Relaxed surfaces of As2Mg3 (Ia-3)

Miller indices refer to the conventional cell with roughly a = 12.4 Å. A slab's termination, or an adsorbate's site, needn't be the most stable one. Unless it was free, the lattice is the bulk crystal's, which may come from another functional.

A (111) slab (48 As and 72 Mg atoms), relaxed in r2SCAN:
120
Lattice="17.483 0 0 8.7415 15.1407 0 0 0 23.744" pbc="T T F"
Mg 6.64 3.78 7.465
Mg 10.889 3.86 7.465
Mg 8.696 7.5 7.465
Mg 8.931 0.011 7.764
Mg 4.286 7.4 7.764
Mg 13.008 7.729 7.764
Mg 17.734 7.584 7.938
Mg 15.184 11.132 7.938
Mg 19.531 11.566 7.938
Mg 19.729 4.018 7.976
Mg 11.098 11.187 7.976
Mg 21.622 15.077 7.976
As 6.775 1.369 8.145
As 12.91 5.183 8.145
As 6.54 8.589 8.145
As 15.359 8.599 8.11
As 19.84 9.002 8.11
As 17.25 12.681 8.11
As 8.742 5.047 8.218
As 17.461 5.052 8.251
As 13.128 12.634 8.251
As 21.861 12.596 8.251
As 15.08 1.125 8.373
As 2.176 1.519 8.373
As 10.906 1.496 8.424
As 4.584 4.948 8.424
As 10.735 8.697 8.424
As 8.969 12.497 8.373
Mg 17.224 2.443 8.868
Mg 24.239 13.695 8.868
Mg 10.987 14.144 8.868
Mg 15.206 6.018 9.11
Mg 22.152 10.16 9.11
Mg 15.092 14.104 9.11
Mg 4.544 2.204 9.247
Mg 13.302 2.833 9.247
Mg 8.378 10.103 9.247
Mg 8.626 2.618 9.573
Mg 10.903 6.161 9.573
Mg 6.696 6.361 9.573
Mg 15.368 8.892 10.74
Mg 19.581 8.863 10.74
Mg 17.499 12.526 10.74
Mg 17.758 5.111 10.895
Mg 13.03 12.347 10.895
Mg 21.661 12.824 10.895
Mg 15.177 1.011 11.045
Mg 2.028 1.491 11.045
Mg 9.019 12.639 11.045
Mg 11.06 1.084 11.132
Mg 4.151 5.021 11.132
Mg 11.014 9.036 11.132
As 17.23 2.603 11.645
As 24.097 13.62 11.645
As 11.122 14.059 11.645
As 15.486 6.389 11.739
As 21.69 10.217 11.739
As 15.273 13.675 11.739
As 4.371 2.523 11.872
As 13.112 2.523 11.872
As 8.742 10.094 11.872
As 17.483 10.094 11.872
As 19.693 6.512 12.005
As 13.276 9.971 12.005
As 19.48 13.798 12.005
As 8.995 2.444 12.099
As 6.361 6.129 12.099
As 10.869 6.568 12.099
Mg 4.591 0.026 12.612
Mg 15.165 3.963 12.612
Mg 6.469 11.152 12.612
Mg 6.713 3.555 12.699
Mg 11.047 4.036 12.699
Mg 8.464 7.549 12.699
Mg 13.305 7.364 12.849
Mg 21.936 7.841 12.849
Mg 17.208 15.077 12.849
Mg 17.467 7.662 13.004
Mg 15.385 11.324 13.004
Mg 19.598 11.296 13.004
Mg 17.598 2.429 14.171
Mg 10.787 13.826 14.171
Mg 24.063 14.026 14.171
Mg 12.922 2.214 14.497
Mg 4.197 2.843 14.497
Mg 9.105 10.084 14.497
Mg 19.874 6.084 14.634
Mg 12.814 10.028 14.634
Mg 19.76 14.17 14.634
Mg 9.001 2.604 14.876
Mg 6.496 6.044 14.876
Mg 10.727 6.493 14.876
As 4.158 0.099 15.32
As 15.319 3.551 15.32
As 6.748 11.491 15.32
As 6.566 3.528 15.371
As 11.145 3.922 15.371
As 8.514 7.691 15.371
As 0 0 15.526
As 13.105 7.592 15.493
As 21.839 7.553 15.493
As 17.505 15.136 15.493
As 19.449 3.678 15.599
As 17.716 7.507 15.634
As 15.126 11.186 15.634
As 10.943 11.599 15.599
As 19.607 11.589 15.634
As 22.056 15.005 15.599
Mg 6.495 1.029 15.768
Mg 13.344 5.111 15.768
Mg 15.435 8.622 15.806
Mg 6.385 9.001 15.768
Mg 19.782 9.056 15.806
Mg 17.232 12.604 15.806
Mg 17.293 5.036 15.98
Mg 21.958 12.459 15.98
Mg 13.197 12.787 15.98
Mg 15.335 1.187 16.279
Mg 2.102 1.266 16.279
Mg 8.787 12.687 16.279

A (110) slab (32 As and 48 Mg atoms), relaxed in r2SCAN with the first 40 atoms held:
80
Lattice="10.7061 0 0 -3.5687 10.0938 0 0 0 30.0802" pbc="T T F"
As -0.159 3.897 11.531
Mg 6.344 1.03 11.59
Mg 7.843 3.985 11.644
Mg 6.344 9.065 11.592
As 3.727 1.486 11.725
As 7.296 6.533 11.725
Mg 4.712 6.199 11.807
Mg 2.425 3.801 11.861
Mg -0.705 6.479 11.858
As 3.727 8.72 11.92
Mg 2.642 0.093 13.642
As 7.296 2.411 13.716
Mg -0.705 2.553 13.696
As 0 0 13.911
As 3.569 5.047 13.911
Mg 2.425 7.445 13.857
Mg 4.712 2.649 13.964
Mg 7.843 7.541 14.125
As -0.159 7.683 14.105
Mg 4.495 10.001 14.179
As 3.41 1.374 15.902
Mg 7.843 3.614 15.963
Mg 2.425 3.895 16.014
Mg 4.712 6.293 15.96
As -0.159 3.561 16.096
As 3.41 8.608 16.096
Mg 0.793 1.029 16.229
Mg -0.705 6.108 16.177
Mg 0.793 9.064 16.231
As 7.296 6.196 16.29
Mg 7.931 0.002 18.013
Mg 4.495 2.337 18.067
As 3.727 4.935 18.087
Mg -2.642 7.849 18.227
As 7.137 2.523 18.281
Mg 2.642 7.292 18.335
As 0 7.57 18.281
As 10.547 0.112 18.476
Mg -0.927 2.709 18.496
Mg 6.344 5.045 18.549
As 7.014 6.525 7.029
As -0.196 3.619 7.236
As 3.378 8.481 7.29
Mg 0.791 8.684 7.387
As 3.806 1.116 7.465
Mg 1.315 1.652 7.52
Mg 5.937 8.801 7.54
Mg 8.111 4.336 7.66
Mg 4.619 6.126 7.747
Mg 6.372 0.811 7.85
Mg 0.763 4.999 9.171
Mg 8.04 7.37 9.281
As -3.375 10.051 9.325
Mg 9.767 2.34 9.479
As 7.103 2.612 9.495
Mg 4.456 2.775 9.461
As -0.011 7.528 9.536
As 3.379 5.126 9.738
Mg 2.639 7.728 9.766
Mg -0.722 10.068 9.777
Mg 2.746 3.971 20.323
As 3.403 8.965 20.259
As 3.677 1.44 20.441
Mg -0.764 6.089 20.364
Mg 0.714 9.006 20.393
As 7.314 6.57 20.521
Mg 6.414 1.476 20.642
Mg 1.093 1.078 20.659
Mg 5.987 8.916 20.696
As 0.069 3.619 20.753
Mg 6.182 4.911 22.111
Mg 2.83 7.409 22.181
Mg 9.286 2.087 22.38
Mg -2.21 8.102 22.418
As 0.242 7.466 22.534
Mg 4.385 2.524 22.701
Mg 1.013 5.031 22.685
As 3.58 5.002 22.684
As 10.651 0.006 22.754
As 6.894 2.614 22.952
